Relaxed structures from a DFT study of gaseous Hf(NMe2)2(NEtMe); name: bis(dimethylamido)(ethylmethylamido)hafnium

They can include metastable forms and fragments. An ion may have rearranged or come apart. Learned potentials proposed many of the starting structures.

The neutral form of Hf(NMe2)2(NEtMe) (7 C, 20 H, 1 Hf and 3 N atoms, doublet), relaxed in ωB97X-D3(BJ):
31
pbc="F F F"
Hf -0.097 -0.442 0.42
C -3.309 -0.604 0.479
N -1.987 -1.183 0.55
C -2.005 -2.627 0.708
H -3.889 -1.01 -0.373
H -3.896 -0.798 1.399
H -3.245 0.488 0.345
H -2.524 -2.941 1.633
H -0.973 -3.024 0.778
H -2.495 -3.137 -0.146
C 1.174 -2.752 -1.429
N 1.245 -1.542 -0.644
C 2.567 -0.94 -0.64
H 1.857 -3.535 -1.044
H 0.151 -3.162 -1.416
H 1.445 -2.571 -2.488
H 2.581 -0.031 -0.009
H 2.895 -0.638 -1.656
H 3.335 -1.621 -0.225
C 1.986 3.201 0.211
C 0.923 2.423 -0.567
N 0.078 1.578 0.258
C -0.873 2.297 1.09
H 2.608 3.802 -0.472
H 2.644 2.511 0.764
H 1.533 3.889 0.941
H 0.295 3.132 -1.143
H 1.422 1.784 -1.317
H -1.566 2.918 0.488
H -1.492 1.582 1.667
H -0.39 2.952 1.837

The cation of Hf(NMe2)2(NEtMe) (7 C, 20 H, 1 Hf and 3 N atoms, charge +1, singlet), relaxed in ωB97X-D3(BJ):
31
pbc="F F F"
Hf -0.233 -0.286 -0.605
C -1.801 -1.467 1.931
N -1.2 -1.52 0.608
C -1.225 -2.855 0.008
H -2.864 -1.762 1.895
H -1.279 -2.15 2.624
H -1.734 -0.451 2.342
H -0.658 -3.588 0.607
H -0.766 -2.844 -1.003
H -2.258 -3.223 -0.112
C 2.222 -2.309 -1.047
N 1.485 -1.065 -1.215
C 2.223 -0.051 -1.97
H 3.176 -2.129 -0.524
H 1.638 -3.024 -0.452
H 2.449 -2.769 -2.024
H 1.623 0.879 -2.076
H 2.458 -0.4 -2.99
H 3.165 0.233 -1.47
C -1.766 3.244 0.089
C -1.269 1.944 0.712
N 0.039 1.493 0.216
C 1.155 2.374 0.522
H -2.783 3.474 0.442
H -1.789 3.175 -1.011
H -1.121 4.091 0.364
H -1.247 2.027 1.814
H -2.018 1.142 0.502
H 1.197 2.586 1.604
H 2.101 1.895 0.234
H 1.079 3.334 -0.015

The anion of Hf(NMe2)2(NEtMe) (7 C, 20 H, 1 Hf and 3 N atoms, charge -1, singlet), relaxed in ωB97X-D3(BJ):
31
pbc="F F F"
Hf -0.045 -0.096 0.257
C -3.053 -0.618 1.156
N -1.703 -1.092 1.019
C -1.544 -2.458 1.455
H -3.781 -1.244 0.594
H -3.393 -0.602 2.218
H -3.145 0.408 0.758
H -1.826 -2.602 2.52
H -0.488 -2.77 1.364
H -2.16 -3.167 0.854
C 2.647 -1.317 -0.948
N 1.218 -1.373 -0.796
C 0.634 -2.495 -1.491
H 2.956 -1.165 -2.009
H 3.066 -0.49 -0.351
H 3.146 -2.247 -0.597
H -0.466 -2.485 -1.383
H 1.004 -3.471 -1.101
H 0.846 -2.478 -2.582
C 1.836 2.32 -1.319
C 0.792 2.963 -0.413
N 0.053 1.979 0.333
C -0.878 2.576 1.262
H 2.362 3.077 -1.925
H 1.364 1.592 -2
H 2.586 1.779 -0.718
H 1.301 3.675 0.276
H 0.105 3.586 -1.032
H -1.654 3.192 0.753
H -1.407 1.797 1.841
H -0.373 3.227 2.008

The neutral form of Hf(NMe2)(NEtMe) (5 C, 14 H, 1 Hf and 2 N atoms, singlet), relaxed in ωB97X-D3(BJ):
22
pbc="F F F"
Hf 0.567 -0.982 -0.967
C 3.361 0.125 -1.542
N 2.163 0.254 -0.703
C 2.33 1.34 0.257
H 4.255 -0.103 -0.932
H 3.556 1.053 -2.109
H 3.247 -0.693 -2.277
H 3.193 1.158 0.925
H 1.432 1.441 0.889
H 2.493 2.308 -0.253
C -2.685 0.875 0.834
C -1.572 -0.113 1.183
N -1.179 -0.995 0.079
C -2.218 -1.988 -0.229
H -2.387 1.502 -0.022
H -3.622 0.362 0.57
H -2.898 1.534 1.691
H -1.872 -0.728 2.054
H -0.68 0.453 1.505
H -3.147 -1.523 -0.601
H -2.463 -2.595 0.662
H -1.872 -2.685 -1.014

The cation of Hf(NMe2)(NEtMe) (5 C, 14 H, 1 Hf and 2 N atoms, charge +1, doublet), relaxed in ωB97X-D3(BJ):
22
pbc="F F F"
Hf -0.519 -0.35 -0.633
C 2.652 -0.056 -1.092
N 1.292 -0.492 -1.36
C 1.157 -1.318 -2.563
H 2.677 0.568 -0.188
H 3.319 -0.921 -0.938
H 3.044 0.541 -1.933
H 0.094 -1.628 -2.72
H 1.456 -0.772 -3.474
H 1.736 -2.253 -2.491
C -2.9 -0.016 0.528
C -1.963 0.568 1.591
N -0.57 0.49 1.139
C 0.402 1.026 2.08
H -2.714 -1.099 0.341
H -2.863 0.548 -0.432
H -3.952 0.034 0.839
H -2.244 1.618 1.782
H -2.091 0.011 2.535
H 1.418 0.925 1.675
H 0.211 2.094 2.275
H 0.359 0.483 3.038

The anion of Hf(NMe2)(NEtMe) (5 C, 14 H, 1 Hf and 2 N atoms, charge -1, doublet), relaxed in ωB97X-D3(BJ):
22
pbc="F F F"
Hf -0.022 -1.373 0.238
C 3.068 -1.604 0.212
N 1.942 -0.854 -0.308
C 2.382 0.221 -1.161
H 3.756 -0.967 0.812
H 3.673 -2.072 -0.596
H 2.719 -2.42 0.871
H 3.013 0.963 -0.619
H 1.518 0.764 -1.578
H 2.985 -0.143 -2.023
C -0.922 1.959 -0.19
C -2.112 1.138 0.295
N -1.805 -0.264 0.437
C -2.985 -1.009 0.842
H -0.059 1.839 0.487
H -0.608 1.628 -1.194
H -1.176 3.031 -0.243
H -2.958 1.285 -0.417
H -2.469 1.561 1.263
H -3.805 -0.938 0.094
H -3.391 -0.661 1.817
H -2.745 -2.084 0.96
